Relaxed structures from a DFT study of these cases:
- Rh on Ru's site in RuAl (Pm-3m)
- Rh on Al's site in RuAl (Pm-3m)

They can include metastable forms and reference structures, such as a clean host or a free molecule. Learned potentials proposed many of the starting structures, and made any amorphous part.

A periodic cell (Al108RhRu107), relaxed in r2SCAN:
216
Lattice="8.9509 8.9509 8.9509 -8.9509 8.9509 -8.9509 -8.9509 -8.9509 8.9509" pbc="T T T"
Al -7.454 7.454 -7.454
Ru -8.951 5.968 -5.968
Ru -5.965 5.965 -5.965
Ru -5.968 8.951 -5.968
Al -10.442 4.475 -4.475
Al -7.46 4.475 -4.475
Al -4.475 4.475 -4.475
Al -7.46 7.46 -4.477
Al -4.475 7.46 -4.475
Al -4.475 10.442 -4.475
Ru -11.935 2.983 -2.983
Ru -8.951 2.983 -2.983
Ru -5.967 2.983 -2.983
Ru -2.986 2.986 -2.986
Ru -8.951 5.967 -2.983
Ru -5.968 5.968 -2.984
Ru -2.983 5.967 -2.983
Ru -5.967 8.951 -2.983
Ru -2.983 8.951 -2.983
Ru -2.983 11.935 -2.983
Al -13.428 1.491 -1.491
Al -10.443 1.491 -1.491
Al -7.459 1.491 -1.491
Al -4.474 1.491 -1.491
Al -1.496 1.496 -1.496
Al -10.443 4.475 -1.492
Al -7.459 4.475 -1.492
Al -4.476 4.476 -1.491
Al -1.491 4.474 -1.491
Al -7.46 7.46 -1.492
Al -4.475 7.459 -1.492
Al -1.491 7.459 -1.491
Al -4.475 10.443 -1.492
Al -1.491 10.443 -1.491
Al -1.491 13.428 -1.491
Ru -14.922 0 0
Ru -11.935 0 0
Ru -8.951 0 0
Ru -5.967 0 0
Ru -2.979 0 0
Rh 0 0 0
Ru -11.934 2.984 0
Ru -8.951 2.984 0
Ru -5.968 2.984 0
Ru -2.983 2.983 0
Ru 0 2.979 0
Ru -8.951 5.967 0
Ru -5.968 5.968 0
Ru -2.984 5.968 0
Ru 0 5.967 0
Ru -5.967 8.951 0
Ru -2.984 8.951 0
Ru 0 8.951 0
Ru -2.984 11.934 0
Ru 0 11.935 0
Ru 0 14.922 0
Al -13.428 -1.491 1.491
Al -10.443 -1.491 1.491
Al -7.459 -1.491 1.491
Al -4.474 -1.491 1.491
Al -1.496 -1.496 1.496
Al -13.428 1.491 1.491
Al -10.443 1.491 1.491
Al -7.459 1.491 1.491
Al -4.474 1.491 1.491
Al -1.496 1.496 1.496
Al 1.496 1.496 1.496
Al -10.443 4.475 1.492
Al -7.459 4.475 1.492
Al -4.476 4.476 1.491
Al -1.491 4.474 1.491
Al 1.491 4.474 1.491
Al -7.46 7.46 1.492
Al -4.475 7.459 1.492
Al -1.491 7.459 1.491
Al 1.491 7.459 1.491
Al -4.475 10.443 1.492
Al -1.491 10.443 1.491
Al 1.491 10.443 1.491
Al -1.491 13.428 1.491
Al 1.491 13.428 1.491
Ru -11.935 -2.983 2.983
Ru -8.951 -2.983 2.983
Ru -5.967 -2.983 2.983
Ru -2.986 -2.986 2.986
Ru -11.934 0 2.984
Ru -8.951 0 2.984
Ru -5.968 0 2.984
Ru -2.983 0 2.983
Ru 0 0 2.979
Ru -11.935 2.983 2.983
Ru -8.951 2.983 2.983
Ru -5.967 2.983 2.983
Ru -2.986 2.986 2.986
Ru 0 2.983 2.983
Ru 2.986 2.986 2.986
Ru -8.951 5.967 2.983
Ru -5.968 5.968 2.984
Ru -2.983 5.967 2.983
Ru 0 5.968 2.984
Ru 2.983 5.967 2.983
Ru -5.967 8.951 2.983
Ru -2.983 8.951 2.983
Ru 0 8.951 2.984
Ru 2.983 8.951 2.983
Ru -2.983 11.935 2.983
Ru 0 11.934 2.984
Ru 2.983 11.935 2.983
Al -10.442 -4.475 4.475
Al -7.46 -4.475 4.475
Al -4.475 -4.475 4.475
Al -10.443 -1.492 4.475
Al -7.459 -1.492 4.475
Al -4.476 -1.491 4.476
Al -1.491 -1.491 4.474
Al -10.443 1.492 4.475
Al -7.459 1.492 4.475
Al -4.476 1.491 4.476
Al -1.491 1.491 4.474
Al 1.491 1.491 4.474
Al -10.442 4.475 4.475
Al -7.46 4.475 4.475
Al -4.475 4.475 4.475
Al -1.491 4.476 4.476
Al 1.491 4.476 4.476
Al 4.475 4.475 4.475
Al -7.46 7.46 4.477
Al -4.475 7.46 4.475
Al -1.492 7.459 4.475
Al 1.492 7.459 4.475
Al 4.475 7.46 4.475
Al -4.475 10.442 4.475
Al -1.492 10.443 4.475
Al 1.492 10.443 4.475
Al 4.475 10.442 4.475
Ru -8.951 -5.968 5.968
Ru -5.965 -5.965 5.965
Ru -8.951 -2.983 5.967
Ru -5.968 -2.984 5.968
Ru -2.983 -2.983 5.967
Ru -8.951 0 5.967
Ru -5.968 0 5.968
Ru -2.984 0 5.968
Ru 0 0 5.967
Ru -8.951 2.983 5.967
Ru -5.968 2.984 5.968
Ru -2.983 2.983 5.967
Ru 0 2.984 5.968
Ru 2.983 2.983 5.967
Ru -8.951 5.968 5.968
Ru -5.965 5.965 5.965
Ru -2.984 5.968 5.968
Ru 0 5.968 5.968
Ru 2.984 5.968 5.968
Ru 5.965 5.965 5.965
Ru -5.968 8.951 5.968
Ru -2.983 8.951 5.967
Ru 0 8.951 5.967
Ru 2.983 8.951 5.967
Ru 5.968 8.951 5.968
Al -7.454 -7.454 7.454
Al -7.46 -4.477 7.46
Al -4.475 -4.475 7.46
Al -7.46 -1.492 7.46
Al -4.475 -1.492 7.459
Al -1.491 -1.491 7.459
Al -7.46 1.492 7.46
Al -4.475 1.492 7.459
Al -1.491 1.491 7.459
Al 1.491 1.491 7.459
Al -7.46 4.477 7.46
Al -4.475 4.475 7.46
Al -1.492 4.475 7.459
Al 1.492 4.475 7.459
Al 4.475 4.475 7.46
Al -7.454 7.454 7.454
Al -4.477 7.46 7.46
Al -1.492 7.46 7.46
Al 1.492 7.46 7.46
Al 4.477 7.46 7.46
Al 7.454 7.454 7.454
Ru -5.968 -5.968 8.951
Ru -5.967 -2.983 8.951
Ru -2.983 -2.983 8.951
Ru -5.967 0 8.951
Ru -2.984 0 8.951
Ru 0 0 8.951
Ru -5.967 2.983 8.951
Ru -2.983 2.983 8.951
Ru 0 2.984 8.951
Ru 2.983 2.983 8.951
Ru -5.968 5.968 8.951
Ru -2.983 5.967 8.951
Ru 0 5.967 8.951
Ru 2.983 5.967 8.951
Ru 5.968 5.968 8.951
Al -4.475 -4.475 10.442
Al -4.475 -1.492 10.443
Al -1.491 -1.491 10.443
Al -4.475 1.492 10.443
Al -1.491 1.491 10.443
Al 1.491 1.491 10.443
Al -4.475 4.475 10.442
Al -1.492 4.475 10.443
Al 1.492 4.475 10.443
Al 4.475 4.475 10.442
Ru -2.983 -2.983 11.935
Ru -2.984 0 11.934
Ru 0 0 11.935
Ru -2.983 2.983 11.935
Ru 0 2.984 11.934
Ru 2.983 2.983 11.935
Al -1.491 -1.491 13.428
Al -1.491 1.491 13.428
Al 1.491 1.491 13.428
Ru 0 0 14.922

A periodic cell (Al107RhRu108), relaxed in r2SCAN:
216
Lattice="8.9509 8.9509 8.9509 -8.9509 8.9509 -8.9509 -8.9509 -8.9509 8.9509" pbc="T T T"
Al -7.459 7.473 -7.459
Ru -8.953 5.977 -5.965
Ru -5.965 5.977 -5.965
Ru -5.955 8.938 -5.955
Al -10.441 4.476 -4.478
Al -7.459 4.478 -4.478
Al -4.478 4.476 -4.478
Al -4.458 7.442 -4.458
Al -7.459 7.452 -4.468
Al -4.468 10.443 -4.468
Ru -8.95 2.983 -2.984
Ru -5.968 2.983 -2.984
Ru -8.95 5.962 -2.979
Ru -5.969 5.962 -2.979
Ru -2.984 5.967 -2.984
Ru -5.965 8.949 -2.993
Ru -2.979 8.952 -2.979
Ru -2.979 11.933 -2.979
Al -10.445 1.492 -1.489
Al -7.459 1.492 -1.491
Al -4.473 1.492 -1.489
Al -10.444 4.473 -1.49
Al -7.459 4.471 -1.488
Al -4.475 4.473 -1.49
Al -1.509 4.493 -1.509
Al -7.459 7.462 -1.494
Al -4.478 7.461 -1.493
Al -1.49 7.458 -1.49
Al -4.478 10.443 -1.494
Al -1.488 10.443 -1.488
Al -1.49 13.427 -1.49
Ru -8.953 0.001 0.001
Ru -5.965 0.001 0.001
Ru -11.944 2.986 -0.002
Ru -8.953 2.982 0.001
Ru -5.965 2.982 0.001
Ru -2.974 2.986 -0.002
Ru -0.013 2.996 -0.013
Ru -8.95 5.967 0.001
Ru -5.968 5.967 0.001
Ru -2.989 5.972 0.001
Ru -0.002 5.958 -0.002
Ru 0.001 8.948 0.001
Ru -5.969 8.952 -0.003
Ru -2.984 8.951 0.001
Ru -2.984 11.934 0.001
Ru 0.001 11.937 0.001
Ru -0.002 14.928 -0.002
Al -10.445 -1.489 1.492
Al -7.459 -1.491 1.492
Al -4.473 -1.489 1.492
Al -13.441 1.492 1.492
Al -10.449 1.492 1.492
Al -7.459 1.492 1.492
Al -4.469 1.492 1.492
Al -1.477 1.492 1.492
Rh 1.492 1.492 1.492
Al -10.445 4.472 1.492
Al -7.459 4.475 1.492
Al -4.473 4.472 1.492
Al -1.499 4.483 1.492
Al 1.492 4.461 1.492
Al -7.459 7.46 1.492
Al -4.48 7.463 1.492
Al -1.489 7.457 1.492
Al 1.492 7.453 1.492
Al -4.476 10.443 1.492
Al -1.491 10.443 1.492
Al 1.492 10.443 1.492
Al -1.489 13.429 1.492
Al 1.492 13.433 1.492
Ru -8.95 -2.984 2.983
Ru -5.968 -2.984 2.983
Ru -11.944 -0.002 2.986
Ru -8.953 0.001 2.982
Ru -5.965 0.001 2.982
Ru -2.974 -0.002 2.986
Ru -0.013 -0.013 2.996
Ru -11.944 2.986 2.986
Ru -8.953 2.982 2.982
Ru -5.965 2.982 2.982
Ru -2.974 2.986 2.986
Ru -0.013 2.996 2.996
Ru 2.996 2.996 2.996
Ru -8.95 5.967 2.983
Ru -5.968 5.967 2.983
Ru -2.989 5.972 2.982
Ru -0.002 5.958 2.986
Ru 2.986 5.958 2.986
Ru 0.001 8.948 2.982
Ru 2.982 8.948 2.982
Ru -5.969 8.952 2.986
Ru -2.984 8.951 2.983
Ru -2.984 11.934 2.983
Ru 0.001 11.937 2.982
Ru 2.982 11.937 2.982
Al -10.441 -4.478 4.476
Al -7.459 -4.478 4.478
Al -4.478 -4.478 4.476
Al -10.444 -1.49 4.473
Al -7.459 -1.488 4.471
Al -4.475 -1.49 4.473
Al -1.509 -1.509 4.493
Al -10.445 1.492 4.472
Al -7.459 1.492 4.475
Al -4.473 1.492 4.472
Al -1.499 1.492 4.483
Al 1.492 1.492 4.461
Al -10.444 4.473 4.473
Al -7.459 4.471 4.471
Al -4.475 4.473 4.473
Al -1.509 4.493 4.493
Al 1.492 4.483 4.483
Al 4.493 4.493 4.493
Al -7.459 7.462 4.478
Al -4.478 7.461 4.476
Al -1.49 7.458 4.473
Al 1.492 7.457 4.472
Al 4.473 7.458 4.473
Al -4.478 10.443 4.478
Al -1.488 10.443 4.471
Al 1.492 10.443 4.475
Al 4.471 10.443 4.471
Ru -8.953 -5.965 5.977
Ru -5.965 -5.965 5.977
Ru -8.95 -2.979 5.962
Ru -5.969 -2.979 5.962
Ru -2.984 -2.984 5.967
Ru -8.95 0.001 5.967
Ru -5.968 0.001 5.967
Ru -2.989 0.001 5.972
Ru -0.002 -0.002 5.958
Ru -8.95 2.983 5.967
Ru -5.968 2.983 5.967
Ru -2.989 2.982 5.972
Ru -0.002 2.986 5.958
Ru 2.986 2.986 5.958
Ru -8.95 5.962 5.962
Ru -5.969 5.962 5.962
Ru -2.984 5.967 5.967
Ru 0.001 5.972 5.972
Ru 2.982 5.972 5.972
Ru 5.967 5.967 5.967
Ru -5.965 8.949 5.977
Ru -2.979 8.952 5.962
Ru 0.001 8.951 5.967
Ru 2.983 8.951 5.967
Ru 5.962 8.952 5.962
Ru -2.979 11.933 5.962
Ru 5.962 11.933 5.962
Al -4.458 -4.458 7.442
Al -4.458 7.442 7.442
Al 7.442 7.442 7.442
Al -7.459 -7.459 7.473
Al -7.459 -4.468 7.452
Al -7.459 -1.494 7.462
Al -4.478 -1.493 7.461
Al -1.49 -1.49 7.458
Al -7.459 1.492 7.46
Al -4.48 1.492 7.463
Al -1.489 1.492 7.457
Al 1.492 1.492 7.453
Al -7.459 4.478 7.462
Al -4.478 4.476 7.461
Al -1.49 4.473 7.458
Al 1.492 4.472 7.457
Al 4.473 4.473 7.458
Al -7.459 7.452 7.452
Al -1.493 7.461 7.461
Al 1.492 7.463 7.463
Al 4.476 7.461 7.461
Al -4.468 10.443 7.452
Al 7.452 10.443 7.452
Ru -5.955 -5.955 8.938
Ru -5.965 -2.993 8.949
Ru 0.001 0.001 8.948
Ru 0.001 2.982 8.948
Ru 2.982 2.982 8.948
Ru -5.965 5.977 8.949
Ru -5.955 8.938 8.938
Ru -2.993 8.949 8.949
Ru 5.977 8.949 8.949
Ru 8.938 8.938 8.938
Ru -2.979 -2.979 8.952
Ru -5.969 -0.003 8.952
Ru -2.984 0.001 8.951
Ru -5.969 2.986 8.952
Ru -2.984 2.983 8.951
Ru -2.979 5.962 8.952
Ru 0.001 5.967 8.951
Ru 2.983 5.967 8.951
Ru 5.962 5.962 8.952
Al -4.468 -4.468 10.443
Al -4.478 -1.494 10.443
Al -1.488 -1.488 10.443
Al -4.476 1.492 10.443
Al -1.491 1.492 10.443
Al 1.492 1.492 10.443
Al -4.478 4.478 10.443
Al -1.488 4.471 10.443
Al 1.492 4.475 10.443
Al 4.471 4.471 10.443
Al -4.468 7.452 10.443
Al 7.452 7.452 10.443
Ru -2.979 -2.979 11.933
Ru -2.984 0.001 11.934
Ru 0.001 0.001 11.937
Ru -2.984 2.983 11.934
Ru 0.001 2.982 11.937
Ru 2.982 2.982 11.937
Ru -2.979 5.962 11.933
Ru 5.962 5.962 11.933
Al -1.49 -1.49 13.427
Al -1.489 1.492 13.429
Al 1.492 1.492 13.433
Ru -0.002 -0.002 14.928
